Relaxed structures from a DFT study of Te on Si's site in Si (Fd-3m)

They can include metastable forms and reference structures, such as a clean host or a free molecule. Learned potentials proposed many of the starting structures, and made any amorphous part.

A periodic cell (Si215Te, charge +1, net moment 1 μB), relaxed in HSE06:
216
Lattice="16.3327 0 0 0 0 16.3327 0 -16.3327 0" pbc="T T T"
Si 11.566 -15.652 0.684
Si 0.683 -15.649 0.686
Si 6.13 -15.65 0.686
Si 3.405 -12.927 0.683
Si 8.847 -12.928 0.681
Si 14.291 -12.927 0.684
Si 0.683 -10.202 0.686
Si 6.125 -10.207 0.681
Si 11.567 -10.207 0.681
Si 3.405 -7.486 0.681
Si 8.847 -7.486 0.681
Si 14.289 -7.491 0.686
Si 0.681 -4.767 0.684
Si 6.125 -4.765 0.681
Si 11.566 -4.766 0.683
Si 3.406 -2.042 0.684
Si 8.842 -2.044 0.686
Si 14.289 -2.044 0.686
Si 4.766 -14.289 2.042
Si 10.206 -14.289 2.041
Si 15.652 -14.288 2.042
Si 2.044 -11.567 2.042
Si 7.486 -11.568 2.041
Si 12.928 -11.567 2.041
Si 4.765 -8.847 2.041
Si 10.207 -8.847 2.042
Si 15.652 -8.847 2.041
Si 2.044 -6.127 2.041
Si 7.486 -6.126 2.042
Si 12.928 -6.127 2.041
Si 4.766 -3.404 2.041
Si 10.206 -3.405 2.041
Si 15.652 -3.405 2.041
Si 2.044 -0.68 2.042
Si 7.486 -0.681 2.042
Si 12.927 -0.681 2.041
Si 3.406 -15.652 3.399
Si 8.841 -15.65 3.397
Si 14.289 -15.65 3.397
Si 0.681 -12.927 3.399
Si 6.125 -12.928 3.402
Si 11.567 -12.928 3.4
Si 3.405 -10.207 3.402
Si 8.847 -10.207 3.402
Si 14.289 -10.203 3.397
Si 0.683 -7.491 3.397
Si 6.125 -7.486 3.402
Si 11.567 -7.486 3.402
Si 3.405 -4.766 3.4
Si 8.846 -4.765 3.402
Si 14.291 -4.767 3.399
Si 0.683 -2.044 3.397
Si 6.13 -2.044 3.397
Si 11.566 -2.042 3.399
Si 2.047 -14.286 4.757
Si 7.486 -14.289 4.761
Si 12.929 -14.29 4.758
Si 4.765 -11.567 4.762
Si 10.207 -11.568 4.763
Si 15.655 -11.557 4.752
Si 2.044 -8.847 4.761
Si 7.486 -8.847 4.763
Si 12.928 -8.847 4.762
Si 4.764 -6.125 4.763
Si 10.207 -6.126 4.762
Si 15.649 -6.137 4.751
Si 2.043 -3.404 4.758
Si 7.486 -3.404 4.762
Si 12.925 -3.408 4.756
Si 4.776 -0.678 4.752
Si 10.196 -0.683 4.751
Si 15.652 -0.681 4.751
Si 0.681 -15.652 6.107
Si 6.128 -15.652 6.121
Si 11.548 -15.644 6.104
Si 3.404 -12.929 6.123
Si 8.844 -12.927 6.122
Si 14.283 -12.91 6.105
Si 0.681 -10.204 6.121
Si 6.125 -10.207 6.123
Si 11.567 -10.205 6.122
Si 3.405 -7.488 6.122
Si 8.847 -7.486 6.123
Si 14.291 -7.489 6.121
Si 0.688 -4.784 6.104
Si 6.127 -4.766 6.122
Si 11.568 -4.765 6.123
Si 3.423 -2.05 6.105
Si 8.843 -2.042 6.121
Si 14.29 -2.043 6.106
Si 15.676 -14.251 7.446
Si 15.628 -3.444 7.444
Si 2.082 -0.656 7.446
Si 12.889 -0.705 7.444
Si 4.771 -14.286 7.48
Si 10.202 -14.29 7.484
Si 2.047 -11.562 7.48
Si 7.486 -11.567 7.484
Si 12.929 -11.563 7.485
Si 4.766 -8.847 7.484
Si 10.206 -8.847 7.484
Si 15.652 -8.847 7.483
Si 2.043 -6.131 7.484
Si 7.486 -6.127 7.484
Si 12.925 -6.132 7.48
Si 4.77 -3.404 7.485
Si 10.201 -3.408 7.48
Si 7.486 -0.68 7.483
Si 14.123 -15.485 8.679
Si 0.848 -2.21 8.679
Si 3.421 -15.652 8.846
Si 8.841 -15.649 8.844
Si 0.681 -12.912 8.846
Si 6.128 -12.927 8.846
Si 11.548 -12.91 8.839
Si 3.406 -10.204 8.846
Si 8.841 -10.202 8.844
Si 14.289 -10.202 8.844
Si 0.683 -7.492 8.844
Si 6.13 -7.491 8.844
Si 11.566 -7.489 8.846
Si 3.423 -4.784 8.839
Si 8.843 -4.767 8.846
Si 14.291 -4.782 8.846
Si 6.13 -2.044 8.844
Si 11.551 -2.042 8.846
Si 2.082 -14.251 10.184
Si 7.486 -14.288 10.208
Si 12.889 -14.25 10.232
Si 4.776 -11.557 10.205
Si 10.196 -11.556 10.211
Si 15.652 -11.556 10.208
Si 2.044 -8.847 10.208
Si 7.486 -8.847 10.208
Si 12.927 -8.847 10.208
Si 4.776 -6.137 10.211
Si 10.196 -6.137 10.205
Si 15.652 -6.138 10.208
Si 2.083 -3.444 10.233
Si 7.486 -3.405 10.208
Si 12.889 -3.443 10.184
Si 4.777 -0.681 10.208
Si 10.195 -0.68 10.208
Te 15.652 -0.681 10.208
Si 11.551 -15.651 11.57
Si 6.131 -15.65 11.572
Si 3.423 -12.91 11.577
Si 8.843 -12.927 11.569
Si 14.29 -12.912 11.57
Si 0.683 -10.202 11.572
Si 6.13 -10.203 11.571
Si 11.566 -10.204 11.57
Si 3.406 -7.489 11.569
Si 8.842 -7.491 11.571
Si 14.289 -7.491 11.571
Si 0.681 -4.782 11.57
Si 6.129 -4.767 11.57
Si 11.549 -4.784 11.577
Si 3.421 -2.042 11.57
Si 8.841 -2.044 11.571
Si 0.848 -15.484 11.738
Si 14.123 -2.209 11.737
Si 4.77 -14.29 12.931
Si 10.201 -14.286 12.935
Si 2.043 -11.563 12.931
Si 7.486 -11.567 12.932
Si 12.925 -11.561 12.936
Si 4.766 -8.847 12.932
Si 10.206 -8.847 12.932
Si 15.652 -8.847 12.933
Si 2.047 -6.132 12.935
Si 7.486 -6.127 12.932
Si 12.929 -6.131 12.931
Si 4.772 -3.408 12.936
Si 10.202 -3.404 12.931
Si 7.486 -0.681 12.933
Si 15.628 -14.25 12.971
Si 15.676 -3.443 12.971
Si 2.083 -0.705 12.971
Si 12.89 -0.656 12.971
Si 8.843 -15.652 14.294
Si 14.291 -15.651 14.309
Si 3.423 -15.644 14.312
Si 0.688 -12.909 14.312
Si 6.127 -12.928 14.294
Si 11.568 -12.929 14.292
Si 3.405 -10.205 14.294
Si 8.846 -10.207 14.293
Si 14.291 -10.204 14.294
Si 0.681 -7.489 14.294
Si 6.125 -7.486 14.293
Si 11.566 -7.488 14.294
Si 3.404 -4.765 14.292
Si 8.845 -4.766 14.294
Si 14.283 -4.784 14.311
Si 0.681 -2.042 14.309
Si 6.129 -2.042 14.294
Si 11.549 -2.05 14.311
Si 2.043 -14.29 15.658
Si 7.486 -14.289 15.654
Si 12.925 -14.286 15.659
Si 4.765 -11.568 15.653
Si 10.207 -11.567 15.653
Si 15.649 -11.556 15.665
Si 2.044 -8.847 15.654
Si 7.486 -8.847 15.653
Si 12.928 -8.847 15.654
Si 4.765 -6.126 15.653
Si 10.207 -6.125 15.653
Si 15.655 -6.137 15.664
Si 2.047 -3.408 15.659
Si 7.486 -3.405 15.654
Si 12.929 -3.404 15.658
Si 4.777 -0.683 15.665
Si 10.196 -0.678 15.664
Si 15.652 -0.68 15.665

A periodic cell (Si215Te, charge +2), relaxed in HSE06:
216
Lattice="16.3327 0 0 0 0 16.3327 0 -16.3327 0" pbc="T T T"
Si 11.565 -15.652 0.684
Si 0.684 -15.649 0.689
Si 6.129 -15.649 0.685
Si 3.407 -12.926 0.685
Si 8.846 -12.928 0.682
Si 14.29 -12.927 0.685
Si 0.683 -10.204 0.685
Si 6.126 -10.207 0.682
Si 11.566 -10.207 0.682
Si 3.405 -7.487 0.682
Si 8.845 -7.487 0.682
Si 14.288 -7.49 0.685
Si 0.681 -4.767 0.684
Si 6.125 -4.766 0.682
Si 11.564 -4.768 0.685
Si 3.406 -2.042 0.685
Si 8.842 -2.045 0.685
Si 14.287 -2.045 0.689
Si 4.766 -14.289 2.042
Si 10.205 -14.289 2.042
Si 15.652 -14.287 2.042
Si 2.044 -11.566 2.042
Si 7.486 -11.568 2.042
Si 12.927 -11.566 2.042
Si 4.765 -8.847 2.042
Si 10.206 -8.847 2.042
Si 15.652 -8.847 2.042
Si 2.044 -6.128 2.042
Si 7.486 -6.127 2.042
Si 12.927 -6.128 2.042
Si 4.766 -3.405 2.042
Si 10.205 -3.405 2.042
Si 15.652 -3.407 2.042
Si 2.046 -0.681 2.042
Si 7.486 -0.681 2.042
Si 12.926 -0.681 2.042
Si 3.406 -15.652 3.399
Si 8.843 -15.649 3.399
Si 14.287 -15.649 3.395
Si 0.681 -12.927 3.399
Si 6.125 -12.928 3.402
Si 11.564 -12.926 3.399
Si 3.405 -10.207 3.402
Si 8.845 -10.207 3.402
Si 14.288 -10.204 3.399
Si 0.683 -7.49 3.399
Si 6.126 -7.487 3.402
Si 11.566 -7.487 3.402
Si 3.407 -4.768 3.399
Si 8.846 -4.766 3.402
Si 14.29 -4.767 3.399
Si 0.684 -2.045 3.395
Si 6.129 -2.045 3.399
Si 11.565 -2.042 3.399
Si 15.652 -0.681 4.745
Si 2.049 -14.284 4.756
Si 7.485 -14.289 4.761
Si 12.927 -14.289 4.754
Si 4.766 -11.567 4.762
Si 10.206 -11.567 4.762
Si 15.656 -11.559 4.753
Si 2.044 -8.847 4.761
Si 7.486 -8.847 4.762
Si 12.927 -8.847 4.761
Si 4.765 -6.127 4.762
Si 10.205 -6.128 4.762
Si 15.648 -6.136 4.753
Si 2.044 -3.405 4.754
Si 7.486 -3.405 4.761
Si 12.922 -3.41 4.756
Si 4.774 -0.677 4.753
Si 10.197 -0.685 4.753
Si 0.679 -15.654 6.1
Si 6.128 -15.652 6.122
Si 11.547 -15.639 6.104
Si 3.405 -12.927 6.122
Si 8.843 -12.926 6.121
Si 14.278 -12.909 6.104
Si 0.681 -10.205 6.122
Si 6.125 -10.207 6.123
Si 11.564 -10.204 6.121
Si 3.407 -7.49 6.121
Si 8.846 -7.487 6.123
Si 14.29 -7.49 6.122
Si 0.693 -4.786 6.104
Si 6.128 -4.768 6.121
Si 11.566 -4.767 6.122
Si 3.424 -2.055 6.104
Si 8.843 -2.042 6.122
Si 14.292 -2.041 6.1
Si 15.682 -14.249 7.444
Si 15.622 -3.445 7.444
Si 2.083 -0.651 7.444
Si 12.888 -0.71 7.444
Si 4.772 -14.284 7.479
Si 10.198 -14.289 7.484
Si 2.049 -11.561 7.479
Si 7.485 -11.566 7.484
Si 12.927 -11.559 7.484
Si 4.766 -8.848 7.484
Si 10.205 -8.847 7.484
Si 15.652 -8.847 7.482
Si 2.044 -6.135 7.484
Si 7.486 -6.128 7.484
Si 12.922 -6.133 7.479
Si 4.774 -3.405 7.484
Si 10.199 -3.41 7.479
Si 7.486 -0.681 7.482
Si 14.139 -15.501 8.696
Si 0.832 -2.193 8.696
Si 3.428 -15.654 8.849
Si 8.839 -15.649 8.844
Si 0.679 -12.905 8.849
Si 6.128 -12.927 8.847
Si 11.547 -12.909 8.834
Si 3.406 -10.205 8.847
Si 8.843 -10.204 8.844
Si 14.287 -10.2 8.844
Si 0.684 -7.494 8.844
Si 6.129 -7.49 8.844
Si 11.565 -7.49 8.847
Si 3.424 -4.785 8.834
Si 8.843 -4.767 8.847
Si 14.292 -4.789 8.849
Si 6.132 -2.045 8.844
Si 11.543 -2.04 8.849
Si 7.486 -14.287 10.208
Si 2.083 -14.249 10.179
Si 12.888 -14.249 10.238
Si 4.774 -11.559 10.204
Si 10.197 -11.559 10.213
Si 15.652 -11.55 10.208
Si 2.046 -8.847 10.208
Si 7.486 -8.847 10.208
Si 12.926 -8.847 10.208
Si 4.774 -6.136 10.213
Si 10.197 -6.136 10.204
Si 15.652 -6.144 10.208
Si 2.083 -3.445 10.238
Si 7.486 -3.407 10.208
Si 12.888 -3.445 10.179
Si 4.783 -0.681 10.208
Si 10.188 -0.681 10.208
Te 15.652 -0.681 10.208
Si 11.543 -15.654 11.568
Si 6.132 -15.649 11.573
Si 3.424 -12.909 11.582
Si 8.843 -12.927 11.57
Si 14.292 -12.905 11.568
Si 0.684 -10.2 11.573
Si 6.129 -10.204 11.573
Si 11.565 -10.205 11.57
Si 3.406 -7.49 11.57
Si 8.842 -7.49 11.573
Si 14.287 -7.494 11.573
Si 0.679 -4.789 11.568
Si 6.128 -4.767 11.57
Si 11.547 -4.786 11.582
Si 3.428 -2.041 11.568
Si 8.839 -2.045 11.573
Si 0.832 -15.501 11.721
Si 14.139 -2.194 11.721
Si 4.774 -14.289 12.933
Si 10.199 -14.284 12.938
Si 2.044 -11.559 12.933
Si 7.486 -11.566 12.933
Si 12.922 -11.561 12.938
Si 4.766 -8.847 12.933
Si 10.205 -8.847 12.933
Si 15.652 -8.847 12.935
Si 2.049 -6.133 12.938
Si 7.485 -6.128 12.933
Si 12.927 -6.135 12.933
Si 4.772 -3.41 12.938
Si 10.198 -3.406 12.933
Si 7.486 -0.681 12.935
Si 15.622 -14.249 12.972
Si 15.682 -3.445 12.972
Si 2.083 -0.71 12.972
Si 12.888 -0.651 12.972
Si 8.843 -15.652 14.295
Si 14.292 -15.654 14.317
Si 3.424 -15.639 14.313
Si 0.693 -12.909 14.313
Si 6.128 -12.926 14.296
Si 11.566 -12.927 14.294
Si 3.407 -10.204 14.296
Si 8.846 -10.207 14.294
Si 14.29 -10.205 14.295
Si 0.681 -7.49 14.295
Si 6.125 -7.487 14.294
Si 11.564 -7.49 14.296
Si 3.405 -4.767 14.294
Si 8.843 -4.768 14.296
Si 14.278 -4.786 14.313
Si 11.547 -2.055 14.313
Si 0.679 -2.04 14.317
Si 6.128 -2.042 14.295
Si 2.044 -14.289 15.663
Si 7.486 -14.289 15.655
Si 12.922 -14.284 15.661
Si 4.765 -11.567 15.655
Si 10.205 -11.567 15.655
Si 15.648 -11.559 15.663
Si 2.044 -8.847 15.655
Si 7.486 -8.847 15.654
Si 12.927 -8.848 15.655
Si 4.766 -6.128 15.655
Si 10.206 -6.127 15.655
Si 15.656 -6.136 15.663
Si 2.049 -3.41 15.661
Si 7.485 -3.405 15.655
Si 12.927 -3.406 15.663
Si 4.774 -0.685 15.663
Si 10.197 -0.676 15.663
Si 15.652 -0.681 15.672

A periodic cell (Si215Te, charge +2), relaxed in HSE06:
216
Lattice="16.3327 0 0 0 0 16.3327 0 -16.3327 0" pbc="T T T"
Si 11.566 -15.652 0.684
Si 0.684 -15.648 0.688
Si 6.129 -15.649 0.685
Si 3.407 -12.925 0.684
Si 8.846 -12.928 0.681
Si 14.291 -12.926 0.684
Si 0.684 -10.204 0.685
Si 6.126 -10.207 0.682
Si 11.567 -10.207 0.681
Si 3.405 -7.487 0.681
Si 8.846 -7.487 0.682
Si 14.288 -7.49 0.685
Si 0.681 -4.767 0.684
Si 6.126 -4.766 0.681
Si 11.565 -4.768 0.684
Si 3.406 -2.042 0.684
Si 8.843 -2.045 0.684
Si 14.288 -2.045 0.688
Si 4.767 -14.288 2.042
Si 10.205 -14.288 2.041
Si 15.652 -14.287 2.041
Si 2.044 -11.566 2.042
Si 7.486 -11.567 2.041
Si 12.928 -11.566 2.041
Si 4.766 -8.847 2.041
Si 10.206 -8.847 2.041
Si 15.652 -8.847 2.041
Si 2.044 -6.127 2.041
Si 7.486 -6.126 2.041
Si 12.928 -6.127 2.042
Si 4.767 -3.405 2.041
Si 10.205 -3.405 2.042
Si 15.652 -3.407 2.041
Si 2.046 -0.68 2.041
Si 7.486 -0.68 2.041
Si 12.926 -0.68 2.041
Si 3.406 -15.652 3.399
Si 8.843 -15.649 3.398
Si 14.288 -15.648 3.395
Si 0.681 -12.926 3.399
Si 6.126 -12.928 3.402
Si 11.565 -12.925 3.398
Si 3.405 -10.207 3.402
Si 8.846 -10.207 3.401
Si 14.288 -10.204 3.398
Si 0.684 -7.49 3.398
Si 6.126 -7.487 3.401
Si 11.567 -7.487 3.402
Si 3.407 -4.768 3.399
Si 8.846 -4.766 3.402
Si 14.291 -4.767 3.399
Si 0.684 -2.045 3.395
Si 6.129 -2.045 3.398
Si 11.566 -2.042 3.399
Si 15.652 -0.68 4.744
Si 2.049 -14.284 4.755
Si 7.486 -14.288 4.761
Si 12.928 -14.288 4.753
Si 4.766 -11.566 4.761
Si 10.206 -11.567 4.761
Si 15.657 -11.558 4.753
Si 2.044 -8.847 4.761
Si 7.486 -8.847 4.762
Si 12.928 -8.846 4.761
Si 4.766 -6.127 4.762
Si 10.206 -6.127 4.761
Si 15.648 -6.135 4.753
Si 2.045 -3.405 4.754
Si 7.486 -3.405 4.761
Si 12.923 -3.41 4.755
Si 4.775 -0.676 4.753
Si 10.197 -0.685 4.753
Si 0.679 -15.653 6.099
Si 6.129 -15.652 6.121
Si 11.547 -15.639 6.103
Si 3.406 -12.927 6.122
Si 8.843 -12.925 6.12
Si 14.278 -12.908 6.103
Si 0.681 -10.204 6.121
Si 6.126 -10.207 6.122
Si 11.565 -10.204 6.12
Si 3.407 -7.49 6.12
Si 8.846 -7.487 6.122
Si 14.291 -7.489 6.121
Si 0.694 -4.785 6.103
Si 6.129 -4.768 6.12
Si 11.566 -4.766 6.122
Si 3.425 -2.054 6.103
Si 8.844 -2.042 6.121
Si 14.293 -2.04 6.099
Si 15.682 -14.249 7.444
Si 15.623 -3.444 7.444
Si 2.084 -0.651 7.444
Si 12.888 -0.71 7.443
Si 4.772 -14.284 7.478
Si 10.198 -14.288 7.483
Si 2.049 -11.561 7.478
Si 7.486 -11.566 7.483
Si 12.928 -11.559 7.483
Si 4.767 -8.847 7.483
Si 10.205 -8.846 7.483
Si 15.652 -8.847 7.482
Si 2.044 -6.135 7.483
Si 7.486 -6.128 7.483
Si 12.923 -6.133 7.478
Si 4.774 -3.405 7.483
Si 10.2 -3.41 7.478
Si 7.486 -0.68 7.481
Si 14.139 -15.5 8.695
Si 0.832 -2.193 8.695
Si 3.428 -15.653 8.848
Si 8.839 -15.648 8.843
Si 0.679 -12.905 8.848
Si 6.129 -12.926 8.846
Si 11.547 -12.908 8.834
Si 3.406 -10.204 8.846
Si 8.843 -10.204 8.844
Si 14.288 -10.2 8.843
Si 0.684 -7.494 8.843
Si 6.129 -7.49 8.844
Si 11.566 -7.489 8.846
Si 3.424 -4.785 8.834
Si 8.844 -4.767 8.846
Si 14.293 -4.789 8.848
Si 6.133 -2.045 8.843
Si 11.544 -2.04 8.848
Si 7.486 -14.287 10.208
Si 2.084 -14.249 10.178
Si 12.888 -14.249 10.237
Si 4.775 -11.558 10.204
Si 10.197 -11.558 10.212
Si 15.652 -11.549 10.208
Si 2.046 -8.847 10.208
Si 7.486 -8.847 10.208
Si 12.926 -8.847 10.208
Si 4.775 -6.135 10.212
Si 10.198 -6.135 10.204
Si 15.652 -6.144 10.208
Si 2.084 -3.445 10.238
Si 7.486 -3.407 10.208
Si 12.888 -3.444 10.178
Si 4.783 -0.68 10.208
Si 10.189 -0.68 10.208
Te 15.652 -0.68 10.208
Si 11.544 -15.653 11.568
Si 6.133 -15.648 11.573
Si 3.424 -12.909 11.582
Si 8.844 -12.926 11.569
Si 14.293 -12.905 11.568
Si 0.684 -10.2 11.573
Si 6.129 -10.204 11.572
Si 11.566 -10.204 11.569
Si 3.406 -7.489 11.569
Si 8.843 -7.49 11.572
Si 14.288 -7.494 11.573
Si 0.68 -4.789 11.568
Si 6.129 -4.767 11.569
Si 11.548 -4.785 11.582
Si 3.428 -2.04 11.568
Si 8.839 -2.045 11.572
Si 0.832 -15.501 11.72
Si 14.14 -2.193 11.72
Si 4.774 -14.288 12.933
Si 10.2 -14.284 12.937
Si 2.045 -11.559 12.933
Si 7.486 -11.566 12.933
Si 12.923 -11.56 12.937
Si 4.767 -8.846 12.933
Si 10.205 -8.847 12.933
Si 15.652 -8.847 12.934
Si 2.049 -6.133 12.937
Si 7.486 -6.127 12.933
Si 12.928 -6.135 12.933
Si 4.772 -3.41 12.937
Si 10.198 -3.405 12.933
Si 7.486 -0.68 12.934
Si 15.623 -14.249 12.972
Si 15.682 -3.444 12.972
Si 2.084 -0.71 12.972
Si 12.889 -0.651 12.972
Si 8.844 -15.652 14.294
Si 14.293 -15.653 14.316
Si 3.424 -15.639 14.313
Si 0.694 -12.908 14.313
Si 6.129 -12.925 14.296
Si 11.566 -12.927 14.294
Si 3.407 -10.204 14.296
Si 8.846 -10.207 14.293
Si 14.291 -10.204 14.295
Si 0.681 -7.489 14.295
Si 6.126 -7.487 14.293
Si 11.565 -7.49 14.296
Si 3.406 -4.766 14.294
Si 8.843 -4.768 14.296
Si 14.278 -4.785 14.312
Si 11.548 -2.054 14.312
Si 0.68 -2.04 14.316
Si 6.129 -2.042 14.294
Si 2.044 -14.288 15.662
Si 7.486 -14.288 15.655
Si 12.923 -14.284 15.66
Si 4.766 -11.567 15.654
Si 10.206 -11.566 15.655
Si 15.648 -11.558 15.663
Si 2.044 -8.846 15.655
Si 7.486 -8.847 15.654
Si 12.928 -8.847 15.655
Si 4.766 -6.127 15.654
Si 10.206 -6.127 15.654
Si 15.657 -6.135 15.663
Si 2.049 -3.41 15.66
Si 7.486 -3.405 15.655
Si 12.928 -3.405 15.662
Si 4.775 -0.685 15.663
Si 10.198 -0.676 15.663
Si 15.652 -0.68 15.672

A periodic cell (Si215Te), relaxed in HSE06:
216
Lattice="16.3327 0 0 0 0 16.3327 0 -16.3327 0" pbc="T T T"
Si 0.683 -15.65 0.685
Si 6.131 -15.651 0.686
Si 11.566 -15.652 0.684
Si 3.404 -12.929 0.682
Si 8.847 -12.929 0.681
Si 14.291 -12.927 0.684
Si 0.682 -10.202 0.686
Si 6.125 -10.208 0.68
Si 11.568 -10.208 0.681
Si 3.404 -7.486 0.681
Si 8.847 -7.485 0.68
Si 14.29 -7.492 0.686
Si 0.681 -4.766 0.684
Si 6.125 -4.765 0.681
Si 11.569 -4.764 0.682
Si 3.406 -2.042 0.684
Si 8.841 -2.043 0.686
Si 14.29 -2.043 0.685
Si 4.765 -14.29 2.041
Si 10.207 -14.29 2.041
Si 15.652 -14.29 2.041
Si 2.043 -11.567 2.041
Si 7.486 -11.569 2.041
Si 12.929 -11.567 2.042
Si 4.764 -8.847 2.041
Si 10.208 -8.847 2.041
Si 15.652 -8.847 2.041
Si 2.043 -6.126 2.042
Si 7.486 -6.125 2.041
Si 12.929 -6.126 2.041
Si 4.765 -3.404 2.042
Si 10.207 -3.404 2.041
Si 15.652 -3.404 2.041
Si 2.043 -0.68 2.041
Si 7.486 -0.68 2.041
Si 12.929 -0.68 2.041
Si 3.406 -15.652 3.399
Si 8.841 -15.651 3.396
Si 14.29 -15.65 3.398
Si 0.681 -12.927 3.399
Si 6.125 -12.929 3.402
Si 11.569 -12.929 3.401
Si 3.404 -10.208 3.402
Si 8.847 -10.208 3.403
Si 14.29 -10.202 3.396
Si 0.682 -7.492 3.397
Si 6.125 -7.486 3.403
Si 11.568 -7.486 3.402
Si 3.404 -4.764 3.401
Si 8.847 -4.765 3.402
Si 14.291 -4.766 3.399
Si 0.683 -2.043 3.398
Si 6.131 -2.043 3.397
Si 11.566 -2.042 3.399
Si 2.046 -14.287 4.757
Si 7.486 -14.29 4.762
Si 12.931 -14.291 4.761
Si 4.764 -11.568 4.763
Si 10.209 -11.569 4.764
Si 15.654 -11.556 4.751
Si 2.043 -8.847 4.762
Si 7.486 -8.847 4.763
Si 12.929 -8.847 4.762
Si 4.763 -6.124 4.764
Si 10.208 -6.125 4.763
Si 15.651 -6.137 4.751
Si 2.042 -3.402 4.761
Si 7.486 -3.404 4.762
Si 12.926 -3.406 4.757
Si 4.776 -0.679 4.751
Si 10.195 -0.682 4.751
Si 15.652 -0.68 4.756
Si 6.129 -15.652 6.122
Si 0.684 -15.649 6.112
Si 11.551 -15.647 6.107
Si 3.402 -12.93 6.125
Si 8.846 -12.929 6.124
Si 14.286 -12.912 6.107
Si 0.681 -10.204 6.122
Si 6.125 -10.208 6.123
Si 11.569 -10.206 6.124
Si 3.404 -7.487 6.124
Si 8.847 -7.486 6.123
Si 14.291 -7.49 6.122
Si 0.686 -4.781 6.107
Si 6.127 -4.764 6.124
Si 11.57 -4.763 6.125
Si 3.42 -2.046 6.107
Si 8.843 -2.042 6.122
Si 14.288 -2.044 6.112
Si 15.674 -14.251 7.446
Si 15.631 -3.441 7.447
Si 2.081 -0.659 7.447
Si 12.891 -0.702 7.446
Si 4.77 -14.287 7.482
Si 10.205 -14.291 7.486
Si 2.046 -11.562 7.482
Si 7.486 -11.567 7.485
Si 12.931 -11.566 7.486
Si 4.765 -8.847 7.485
Si 10.207 -8.847 7.485
Si 15.652 -8.847 7.484
Si 2.042 -6.127 7.486
Si 7.486 -6.126 7.485
Si 12.926 -6.131 7.482
Si 4.767 -3.402 7.486
Si 10.202 -3.406 7.482
Si 7.486 -0.68 7.484
Si 14.11 -15.47 8.665
Si 0.86 -2.22 8.668
Si 8.843 -15.65 8.845
Si 3.415 -15.649 8.844
Si 0.684 -12.918 8.844
Si 6.129 -12.927 8.846
Si 11.551 -12.912 8.842
Si 3.406 -10.204 8.846
Si 8.841 -10.202 8.845
Si 14.29 -10.204 8.845
Si 0.683 -7.49 8.845
Si 6.131 -7.492 8.845
Si 11.566 -7.49 8.846
Si 3.42 -4.781 8.842
Si 8.843 -4.766 8.846
Si 14.288 -4.776 8.844
Si 6.129 -2.043 8.845
Si 11.557 -2.044 8.844
Si 2.081 -14.252 10.186
Si 7.486 -14.29 10.208
Si 12.891 -14.252 10.229
Si 4.777 -11.556 10.206
Si 10.195 -11.556 10.209
Si 15.652 -11.561 10.208
Si 2.043 -8.847 10.208
Si 7.486 -8.847 10.208
Si 12.929 -8.847 10.208
Si 4.777 -6.137 10.21
Si 10.196 -6.137 10.206
Si 15.652 -6.132 10.208
Si 2.081 -3.442 10.23
Si 7.486 -3.404 10.208
Si 12.891 -3.442 10.186
Si 4.772 -0.681 10.208
Si 10.201 -0.68 10.208
Te 15.652 -0.68 10.207
Si 6.129 -15.65 11.571
Si 11.557 -15.649 11.572
Si 3.42 -12.912 11.574
Si 8.843 -12.927 11.569
Si 14.288 -12.918 11.572
Si 0.682 -10.204 11.571
Si 6.131 -10.202 11.57
Si 11.566 -10.204 11.569
Si 3.406 -7.49 11.569
Si 8.841 -7.492 11.57
Si 14.29 -7.49 11.571
Si 0.684 -4.776 11.572
Si 6.129 -4.767 11.569
Si 11.552 -4.781 11.574
Si 3.416 -2.045 11.572
Si 8.843 -2.043 11.571
Si 0.861 -15.473 11.749
Si 14.112 -2.222 11.749
Si 4.767 -14.291 12.93
Si 10.202 -14.287 12.934
Si 2.042 -11.566 12.93
Si 7.486 -11.567 12.931
Si 12.926 -11.562 12.934
Si 4.766 -8.847 12.931
Si 10.207 -8.847 12.931
Si 15.652 -8.847 12.931
Si 2.046 -6.131 12.934
Si 7.486 -6.126 12.931
Si 12.931 -6.127 12.93
Si 4.771 -3.406 12.934
Si 10.205 -3.402 12.93
Si 7.486 -0.68 12.931
Si 15.631 -14.252 12.969
Si 15.674 -3.442 12.969
Si 2.081 -0.702 12.969
Si 12.891 -0.659 12.969
Si 8.843 -15.652 14.294
Si 3.421 -15.647 14.309
Si 14.289 -15.649 14.303
Si 0.686 -12.913 14.309
Si 6.127 -12.929 14.292
Si 11.57 -12.93 14.29
Si 3.404 -10.206 14.292
Si 8.847 -10.208 14.292
Si 14.291 -10.204 14.294
Si 0.681 -7.49 14.294
Si 6.125 -7.486 14.292
Si 11.569 -7.487 14.292
Si 3.403 -4.763 14.291
Si 8.846 -4.764 14.292
Si 14.287 -4.781 14.309
Si 0.684 -2.045 14.304
Si 6.129 -2.042 14.294
Si 11.552 -2.046 14.308
Si 2.042 -14.291 15.655
Si 7.486 -14.29 15.654
Si 12.927 -14.287 15.658
Si 4.763 -11.57 15.651
Si 10.208 -11.568 15.653
Si 15.651 -11.556 15.665
Si 2.043 -8.847 15.654
Si 7.486 -8.847 15.652
Si 12.929 -8.847 15.654
Si 4.765 -6.125 15.653
Si 10.209 -6.124 15.651
Si 15.654 -6.137 15.665
Si 2.046 -3.406 15.659
Si 7.486 -3.404 15.654
Si 12.931 -3.402 15.655
Si 4.777 -0.682 15.665
Si 10.196 -0.679 15.664
Si 15.652 -0.68 15.66
